Relaxed structures: P-6m2 WN(0001) on Fm-3m CdF2(111)

7 cells of WN(0001) on 4 of CdF2(111), with [1-540] along [10-1]; the film is strained by +1.1% and +1.1% in the plane and −0.6% along its normal. The learned potential PET-MAD placed the film on the substrate, for up to three pairs of terminations. DFT then relaxed up to 6 Å on each side of the interface, with the rest of the substrate held and the rest of the film rigid, and the same atoms of each slab alone.

The interface (24 Cd, 48 F, 28 N and 28 W atoms), relaxed in r2SCAN+rVV10:
128
Lattice="7.6063 0 0 -3.8031 6.5872 0 0 0 43.2" pbc="T T F"
F 0.002 0.004 6.927
F 3.805 0.004 6.927
F -1.9 3.297 6.927
F 1.903 3.297 6.927
Cd 1.905 1.1 7.705
Cd 5.708 1.1 7.705
Cd 0.004 4.394 7.705
Cd 3.807 4.394 7.705
F 0.002 2.197 8.501
F 3.805 2.197 8.501
F -1.899 5.491 8.501
F 1.904 5.491 8.501
F 1.903 1.099 10.045
F 5.706 1.099 10.045
F 0.001 4.393 10.045
F 3.804 4.393 10.045
Cd 0.001 2.196 10.807
Cd 3.804 2.196 10.807
Cd -1.901 5.489 10.807
Cd 1.902 5.489 10.807
F 0 0 11.59
F 3.803 0 11.59
F -1.902 3.293 11.59
F 1.901 3.293 11.59
F 0 2.196 13.129
F 3.803 2.196 13.129
F -1.902 5.489 13.129
F 1.902 5.489 13.129
Cd 0 0 13.905
Cd 3.803 0 13.905
Cd -1.902 3.294 13.905
Cd 1.902 3.294 13.905
F 1.902 1.098 14.682
F 5.705 1.098 14.682
F 0 4.391 14.682
F 3.803 4.391 14.682
F 0 0 16.234
F 3.803 0 16.234
F -1.902 3.294 16.234
F 1.902 3.294 16.234
Cd 1.902 1.098 17.011
Cd 5.705 1.098 17.011
Cd 0 4.391 17.011
Cd 3.803 4.391 17.011
F 0 2.196 17.787
F 3.803 2.196 17.787
F -1.902 5.489 17.787
F 1.902 5.489 17.787
F 1.921 1.087 19.331
F 3.782 4.361 19.317
F 0.021 4.471 19.341
F 5.631 1.03 19.37
Cd -0.055 2.18 20.046
Cd -1.857 5.461 20.141
Cd 1.896 5.48 20.07
Cd 3.815 2.192 20.203
F -1.895 3.299 20.772
F 1.868 3.282 20.79
F 3.851 6.495 20.775
F 3.57 0.134 21.246
F 0.004 2.014 22.28
F 1.84 5.55 22.34
F 3.751 2.514 22.683
F -2.034 5.296 22.749
Cd 1.61 3.326 22.974
Cd 3.807 6.504 22.992
Cd 3.8 0.101 23.716
Cd 5.095 3.595 24.125
F 6.567 0.903 24.532
F 1.713 1.626 24.463
F -0.131 3.587 24.454
F 2.545 4.588 24.51
W 6.69 0.74 26.52
W 1.851 1.686 26.484
W -0.297 3.611 26.478
W 2.399 4.533 26.512
W -2.459 5.455 26.641
W 0.184 6.435 26.564
W 4.576 2.636 26.678
N 0.216 2.001 27.919
N 0.773 4.797 27.932
N 2.377 0.206 27.991
N 5.149 1.028 28.015
N 2.855 2.965 27.981
N -1.86 3.876 28.003
N 3.423 5.791 27.979
W 6.756 0.764 29.4
W 1.81 1.728 29.381
W 4.564 2.643 29.367
W -0.286 3.553 29.381
W 2.371 4.528 29.393
W -2.504 5.475 29.353
W 0.225 6.386 29.38
N 2.383 0.118 30.811
N 5.1 1.076 30.816
N 0.218 2.009 30.82
N 2.946 2.947 30.816
N -1.965 3.894 30.819
N 0.758 4.833 30.799
N 3.49 5.769 30.821
W 6.734 0.75 32.236
W 1.844 1.691 32.236
W 4.561 2.632 32.236
W -0.329 3.573 32.236
W 2.388 4.514 32.236
W -2.502 5.455 32.236
W 0.214 6.396 32.236
N 2.388 0.123 33.59
N 5.105 1.065 33.59
N 0.215 2.006 33.59
N 2.931 2.946 33.59
N -1.958 3.888 33.59
N 0.758 4.829 33.59
N 3.475 5.77 33.59
W 6.735 0.752 35.135
W 1.845 1.693 35.135
W 4.561 2.635 35.135
W -0.328 3.575 35.135
W 2.388 4.516 35.135
W -2.502 5.458 35.135
W 0.215 6.399 35.135
N 2.386 0.126 36.25
N 5.102 1.067 36.25
N 0.212 2.008 36.25
N 2.929 2.949 36.25
N -1.961 3.891 36.25
N 0.756 4.832 36.25
N 3.472 5.772 36.25

The strained slab of P-6m2 WN(0001) alone (28 N and 28 W atoms), relaxed in r2SCAN+rVV10:
56
Lattice="7.6063 0 0 -3.8031 6.5872 0 0 0 23.04" pbc="T T F"
W 6.724 0.697 6.682
W 1.834 1.638 6.682
W 4.551 2.579 6.682
W -0.339 3.52 6.682
W 2.378 4.461 6.682
W -2.512 5.402 6.682
W 0.204 6.343 6.682
N 2.379 0.07 8.084
N 5.095 1.011 8.084
N 0.206 1.951 8.084
N 2.922 2.893 8.084
N -1.968 3.834 8.084
N 0.749 4.775 8.084
N 3.466 5.716 8.084
W 6.717 0.701 9.476
W 1.827 1.642 9.476
W 4.543 2.583 9.476
W -0.346 3.525 9.476
W 2.37 4.465 9.476
W -2.52 5.407 9.476
W 0.197 6.347 9.476
N 2.369 0.071 10.917
N 5.085 1.012 10.917
N 0.195 1.953 10.917
N 2.912 2.894 10.917
N -1.978 3.835 10.917
N 0.739 4.776 10.917
N 3.455 5.717 10.917
W 6.71 0.703 12.334
W 1.82 1.644 12.334
W 4.536 2.585 12.334
W -0.353 3.526 12.334
W 2.363 4.467 12.334
W -2.527 5.408 12.334
W 0.19 6.349 12.334
N 2.364 0.076 13.688
N 5.08 1.018 13.688
N 0.19 1.959 13.688
N 2.907 2.9 13.688
N -1.983 3.841 13.688
N 0.734 4.782 13.688
N 3.45 5.723 13.688
W 6.71 0.706 15.234
W 1.82 1.647 15.234
W 4.537 2.588 15.234
W -0.353 3.529 15.234
W 2.364 4.47 15.234
W -2.526 5.411 15.234
W 0.19 6.352 15.234
N 2.361 0.079 16.349
N 5.078 1.02 16.349
N 0.188 1.962 16.349
N 2.905 2.902 16.349
N -1.985 3.844 16.349
N 0.731 4.785 16.349
N 3.448 5.726 16.349

The interface (24 Cd, 48 F, 28 N and 28 W atoms), relaxed in r2SCAN+rVV10:
128
Lattice="7.6063 0 0 -3.8031 6.5872 0 0 0 43.2" pbc="T T F"
F 0.002 0.004 7.054
F 3.805 0.004 7.054
F -1.9 3.297 7.054
F 1.903 3.297 7.054
Cd 1.905 1.1 7.832
Cd 5.708 1.1 7.832
Cd 0.004 4.394 7.832
Cd 3.807 4.394 7.832
F 0.002 2.197 8.628
F 3.805 2.197 8.628
F -1.899 5.491 8.628
F 1.904 5.491 8.628
F 1.903 1.099 10.171
F 5.706 1.099 10.171
F 0.001 4.393 10.171
F 3.804 4.393 10.171
Cd 0.001 2.196 10.934
Cd 3.804 2.196 10.934
Cd -1.901 5.489 10.934
Cd 1.902 5.489 10.934
F 0 0 11.717
F 3.803 0 11.717
F -1.902 3.293 11.717
F 1.901 3.293 11.717
F 0 2.196 13.256
F 3.803 2.196 13.256
F -1.902 5.489 13.256
F 1.902 5.489 13.256
Cd 0 0 14.032
Cd 3.803 0 14.032
Cd -1.902 3.294 14.032
Cd 1.902 3.294 14.032
F 1.902 1.098 14.808
F 5.705 1.098 14.808
F 0 4.391 14.808
F 3.803 4.391 14.808
F 0 0 16.361
F 3.803 0 16.361
F -1.902 3.294 16.361
F 1.902 3.294 16.361
Cd 1.902 1.098 17.137
Cd 5.705 1.098 17.137
Cd 0 4.391 17.137
Cd 3.803 4.391 17.137
F 0 2.196 17.913
F 3.803 2.196 17.913
F -1.902 5.489 17.913
F 1.902 5.489 17.913
F 1.904 1.097 19.458
F 5.704 1.095 19.458
F -0.002 4.391 19.458
F 3.802 4.39 19.461
Cd 0 2.194 20.229
Cd 3.802 2.193 20.229
Cd -1.9 5.488 20.227
Cd 1.9 5.49 20.229
F 0.003 0.001 20.997
F 1.897 3.293 20.998
F 5.707 3.288 20.999
F -0.002 6.586 21.008
F 3.794 2.201 22.545
F -1.904 5.473 22.544
F 1.913 5.492 22.546
F 0.001 2.193 22.555
Cd 1.908 3.293 23.314
Cd 5.702 3.296 23.313
Cd -0.001 6.584 23.331
Cd 3.802 6.578 23.311
F 1.898 1.072 24.047
F 5.686 1.11 24.043
F 0.023 4.397 24.049
F 3.802 4.389 24.075
N 6.45 0.92 26.513
N 1.555 1.867 26.511
N 4.277 2.8 26.49
N -0.622 3.742 26.507
N 2.094 4.683 26.488
N -2.791 5.634 26.49
N -0.073 6.568 26.468
W 0.472 0.608 27.61
W 3.19 1.55 27.596
W 5.901 2.489 27.61
W 1.013 3.432 27.608
W 3.729 4.371 27.61
W -1.163 5.315 27.59
W 1.557 6.25 27.594
N 6.447 0.921 29.14
N 1.556 1.863 29.139
N 4.273 2.802 29.127
N -0.617 3.744 29.137
N 2.099 4.686 29.126
N -2.788 5.628 29.127
N -0.073 6.567 29.116
W 0.473 0.606 30.502
W 3.19 1.546 30.496
W 5.905 2.489 30.502
W 1.017 3.431 30.501
W 3.733 4.371 30.496
W -1.156 5.314 30.495
W 1.558 6.253 30.496
N 6.454 0.917 31.911
N 1.565 1.858 31.911
N 4.281 2.799 31.911
N -0.609 3.74 31.911
N 2.108 4.681 31.911
N -2.782 5.622 31.911
N -0.065 6.563 31.911
W 0.479 0.611 33.358
W 3.196 1.552 33.358
W 5.912 2.493 33.358
W 1.023 3.434 33.358
W 3.739 4.375 33.358
W -1.151 5.316 33.358
W 1.566 6.257 33.358
N 6.455 0.922 34.717
N 1.565 1.863 34.717
N 4.281 2.804 34.717
N -0.608 3.745 34.717
N 2.108 4.686 34.717
N -2.781 5.627 34.717
N -0.065 6.569 34.717
W 0.476 0.608 36.139
W 3.193 1.549 36.139
W 5.91 2.49 36.139
W 1.02 3.431 36.139
W 3.736 4.372 36.139
W -1.154 5.313 36.139
W 1.563 6.254 36.139

The strained slab of P-6m2 WN(0001) alone (28 N and 28 W atoms), relaxed in r2SCAN+rVV10:
56
Lattice="7.6063 0 0 -3.8031 6.5872 0 0 0 23.04" pbc="T T F"
N 6.436 0.923 6.703
N 1.546 1.865 6.703
N 4.262 2.806 6.703
N -0.627 3.747 6.703
N 2.089 4.688 6.703
N -2.801 5.629 6.703
N -0.084 6.569 6.703
W 0.46 0.609 7.81
W 3.176 1.55 7.81
W 5.893 2.491 7.81
W 1.003 3.432 7.81
W 3.719 4.373 7.809
W -1.171 5.314 7.81
W 1.546 6.255 7.809
N 6.434 0.922 9.339
N 1.544 1.863 9.339
N 4.261 2.804 9.339
N -0.629 3.745 9.339
N 2.087 4.686 9.339
N -2.802 5.627 9.339
N -0.086 6.568 9.339
W 0.459 0.608 10.704
W 3.175 1.549 10.704
W 5.892 2.49 10.704
W 1.002 3.431 10.704
W 3.718 4.372 10.704
W -1.171 5.313 10.704
W 1.545 6.254 10.704
N 6.44 0.917 12.119
N 1.55 1.858 12.119
N 4.266 2.799 12.119
N -0.623 3.74 12.119
N 2.093 4.681 12.119
N -2.796 5.622 12.119
N -0.08 6.563 12.119
W 0.465 0.611 13.565
W 3.181 1.552 13.565
W 5.898 2.493 13.565
W 1.008 3.434 13.565
W 3.725 4.375 13.565
W -1.165 5.316 13.565
W 1.551 6.257 13.565
N 6.44 0.922 14.924
N 1.55 1.863 14.924
N 4.267 2.804 14.924
N -0.623 3.746 14.924
N 2.094 4.687 14.924
N -2.796 5.628 14.924
N -0.08 6.569 14.924
W 0.462 0.608 16.346
W 3.178 1.549 16.346
W 5.895 2.49 16.346
W 1.005 3.432 16.346
W 3.722 4.372 16.346
W -1.168 5.314 16.346
W 1.548 6.255 16.346
